Relaxed structures from a DFT study of AlHBr2 adsorbed on Al-terminated γ-TiAl(110)

They can include metastable forms and reference structures, such as a clean host or a free molecule. Learned potentials proposed many of the starting structures, and made any amorphous part.

A slab (Al49Br2HTi36), relaxed in rev-vdW-DF2 with the first 48 atoms held:
88
Lattice="12.1905 0 0 -4.0635 11.2331 0 0 0 25" pbc="T T F"
Al 0 1.404 6
Al 4.064 1.404 6
Al 8.127 1.404 6
Al 0 4.212 6
Al 4.064 4.212 6
Al 8.127 4.212 6
Al 0 7.021 6
Al 4.064 7.021 6
Al 8.127 7.021 6
Al 0 9.829 6
Al 4.064 9.829 6
Al 8.127 9.829 6
Ti 2.032 0 7.404
Ti 6.095 0 7.404
Ti 10.159 0 7.404
Ti 2.032 2.808 7.404
Ti 6.095 2.808 7.404
Ti 10.159 2.808 7.404
Ti -2.032 5.617 7.404
Ti 2.032 5.617 7.404
Ti 6.095 5.617 7.404
Ti -2.032 8.425 7.404
Ti 2.032 8.425 7.404
Ti 6.095 8.425 7.404
Al 0 1.404 8.808
Al 4.064 1.404 8.808
Al 8.127 1.404 8.808
Al 0 4.212 8.808
Al 4.064 4.212 8.808
Al 8.127 4.212 8.808
Al 0 7.021 8.808
Al 4.064 7.021 8.808
Al 8.127 7.021 8.808
Al 0 9.829 8.808
Al 4.064 9.829 8.808
Al 8.127 9.829 8.808
Ti 2.032 0 10.212
Ti 6.095 0 10.212
Ti 10.159 0 10.212
Ti 2.032 2.808 10.212
Ti 6.095 2.808 10.212
Ti 10.159 2.808 10.212
Ti -2.032 5.617 10.212
Ti 2.032 5.617 10.212
Ti 6.095 5.617 10.212
Ti -2.032 8.425 10.212
Ti 2.032 8.425 10.212
Ti 6.095 8.425 10.212
Al 0.004 1.412 11.641
Al 4.059 1.404 11.635
Al 8.131 1.404 11.64
Al 0.005 4.212 11.648
Al 4.062 4.206 11.637
Al 8.127 4.215 11.643
Al 0.004 7.019 11.633
Al 4.064 7.02 11.631
Al 8.124 7.014 11.636
Al 0.001 9.83 11.634
Al 4.066 9.834 11.637
Al 8.124 9.825 11.626
Ti 2.06 5.605 13.045
Ti -2.04 8.425 13.033
Ti 2.039 8.421 13.04
Ti 6.096 8.424 13.038
Ti -2.038 11.231 13.026
Ti 6.095 0.004 13.054
Ti 10.18 0.008 13.061
Ti 2.031 2.812 13.097
Ti 6.096 2.809 13.055
Ti 10.158 2.811 13.066
Ti -2.023 5.616 13.068
Ti 6.068 5.609 13.064
Al 0.005 7.04 14.35
Al 8.124 9.811 14.347
Al 4.067 1.393 14.354
Al 8.135 1.405 14.375
Al 8.12 4.215 14.382
Al 4.066 7.032 14.363
Al 8.122 7.014 14.36
Al -0.005 9.832 14.359
Al 4.069 9.834 14.358
Al -0.04 1.38 14.469
Al 4.12 4.214 14.488
Al -0.115 4.271 14.509
Al 1.829 3.087 15.754
H 0.496 4.183 16.149
Br 0.711 1.34 17.063
Br 3.568 4.014 17.155

A slab (Al49Br2HTi36), relaxed in rev-vdW-DF2 with the first 48 atoms held:
88
Lattice="12.1905 0 0 -4.0635 11.2331 0 0 0 25" pbc="T T F"
Al 0 1.404 6
Al 4.064 1.404 6
Al 8.127 1.404 6
Al 0 4.212 6
Al 4.064 4.212 6
Al 8.127 4.212 6
Al 0 7.021 6
Al 4.064 7.021 6
Al 8.127 7.021 6
Al 0 9.829 6
Al 4.064 9.829 6
Al 8.127 9.829 6
Ti 2.032 0 7.404
Ti 6.095 0 7.404
Ti 10.159 0 7.404
Ti 2.032 2.808 7.404
Ti 6.095 2.808 7.404
Ti 10.159 2.808 7.404
Ti -2.032 5.617 7.404
Ti 2.032 5.617 7.404
Ti 6.095 5.617 7.404
Ti -2.032 8.425 7.404
Ti 2.032 8.425 7.404
Ti 6.095 8.425 7.404
Al 0 1.404 8.808
Al 4.064 1.404 8.808
Al 8.127 1.404 8.808
Al 0 4.212 8.808
Al 4.064 4.212 8.808
Al 8.127 4.212 8.808
Al 0 7.021 8.808
Al 4.064 7.021 8.808
Al 8.127 7.021 8.808
Al 0 9.829 8.808
Al 4.064 9.829 8.808
Al 8.127 9.829 8.808
Ti 2.032 0 10.212
Ti 6.095 0 10.212
Ti 10.159 0 10.212
Ti 2.032 2.808 10.212
Ti 6.095 2.808 10.212
Ti 10.159 2.808 10.212
Ti -2.032 5.617 10.212
Ti 2.032 5.617 10.212
Ti 6.095 5.617 10.212
Ti -2.032 8.425 10.212
Ti 2.032 8.425 10.212
Ti 6.095 8.425 10.212
Al -0.011 1.385 11.647
Al 4.067 1.436 11.606
Al 8.134 1.391 11.643
Al -0.008 4.19 11.63
Al 4.069 4.238 11.633
Al 8.13 4.215 11.637
Al -0.004 7 11.609
Al 4.073 7.04 11.649
Al 8.125 7.038 11.647
Al 0.001 9.831 11.6
Al 4.064 9.823 11.664
Al 8.125 9.825 11.666
Ti 2.116 0.03 13.009
Ti 6.025 0.031 12.998
Ti 2.048 2.819 13.034
Ti 6.092 2.844 13.029
Ti -2.012 5.587 13.032
Ti 1.998 5.606 13.033
Ti 6.112 5.662 13.043
Ti -1.963 8.414 13.013
Ti 1.962 8.409 13.012
Ti 10.147 2.76 13.063
Ti 6.08 11.175 13.178
Ti 6.097 8.465 13.334
Al 0.045 1.389 14.349
Al 3.963 7.013 14.342
Al 8.237 7.013 14.348
Al 4.076 1.445 14.36
Al 8.071 1.4 14.353
Al 0.001 4.177 14.365
Al 4.07 4.247 14.356
Al 8.123 4.217 14.365
Al -0.006 6.999 14.36
Al 0.005 9.838 14.368
Al 8.446 9.871 14.446
Al 3.733 9.872 14.455
H 6.077 8.089 15.151
Al 6.091 9.815 15.649
Br 4.187 9.828 17.146
Br 7.984 9.834 17.152

A slab (Al49Br2HTi36), relaxed in rev-vdW-DF2 with the first 48 atoms held:
88
Lattice="12.1905 0 0 -4.0635 11.2331 0 0 0 25" pbc="T T F"
Al 0 1.404 6
Al 4.064 1.404 6
Al 8.127 1.404 6
Al 0 4.212 6
Al 4.064 4.212 6
Al 8.127 4.212 6
Al 0 7.021 6
Al 4.064 7.021 6
Al 8.127 7.021 6
Al 0 9.829 6
Al 4.064 9.829 6
Al 8.127 9.829 6
Ti 2.032 0 7.404
Ti 6.095 0 7.404
Ti 10.159 0 7.404
Ti 2.032 2.808 7.404
Ti 6.095 2.808 7.404
Ti 10.159 2.808 7.404
Ti -2.032 5.617 7.404
Ti 2.032 5.617 7.404
Ti 6.095 5.617 7.404
Ti -2.032 8.425 7.404
Ti 2.032 8.425 7.404
Ti 6.095 8.425 7.404
Al 0 1.404 8.808
Al 4.064 1.404 8.808
Al 8.127 1.404 8.808
Al 0 4.212 8.808
Al 4.064 4.212 8.808
Al 8.127 4.212 8.808
Al 0 7.021 8.808
Al 4.064 7.021 8.808
Al 8.127 7.021 8.808
Al 0 9.829 8.808
Al 4.064 9.829 8.808
Al 8.127 9.829 8.808
Ti 2.032 0 10.212
Ti 6.095 0 10.212
Ti 10.159 0 10.212
Ti 2.032 2.808 10.212
Ti 6.095 2.808 10.212
Ti 10.159 2.808 10.212
Ti -2.032 5.617 10.212
Ti 2.032 5.617 10.212
Ti 6.095 5.617 10.212
Ti -2.032 8.425 10.212
Ti 2.032 8.425 10.212
Ti 6.095 8.425 10.212
Al 0.004 1.405 11.64
Al 4.067 1.412 11.641
Al 8.123 1.404 11.635
Al 0.001 4.216 11.644
Al 4.069 4.211 11.648
Al 8.125 4.206 11.637
Al -0.003 7.014 11.637
Al 4.068 7.02 11.633
Al 8.127 7.021 11.631
Al -0.003 9.824 11.626
Al 4.065 9.83 11.634
Al 8.13 9.834 11.636
Ti 6.121 5.604 13.045
Ti -2.033 8.424 13.038
Ti 2.024 8.426 13.034
Ti 6.103 8.422 13.039
Ti 2.026 11.231 13.025
Ti 2.052 0.009 13.062
Ti 10.16 0.005 13.054
Ti 2.031 2.814 13.068
Ti 6.096 2.811 13.098
Ti 10.161 2.81 13.055
Ti 2.044 5.617 13.069
Ti 10.128 5.61 13.065
Al -0.003 9.812 14.346
Al 0.008 1.408 14.377
Al 8.132 1.394 14.355
Al -0.007 4.218 14.383
Al -0.006 7.014 14.36
Al 4.07 7.042 14.351
Al 8.127 7.033 14.363
Al 4.06 9.834 14.359
Al 8.132 9.835 14.358
Al 4.026 1.381 14.464
Al 8.183 4.215 14.49
Al 3.949 4.272 14.512
Al 5.893 3.088 15.755
H 4.559 4.184 16.153
Br 4.791 1.335 17.064
Br 7.632 4.022 17.154
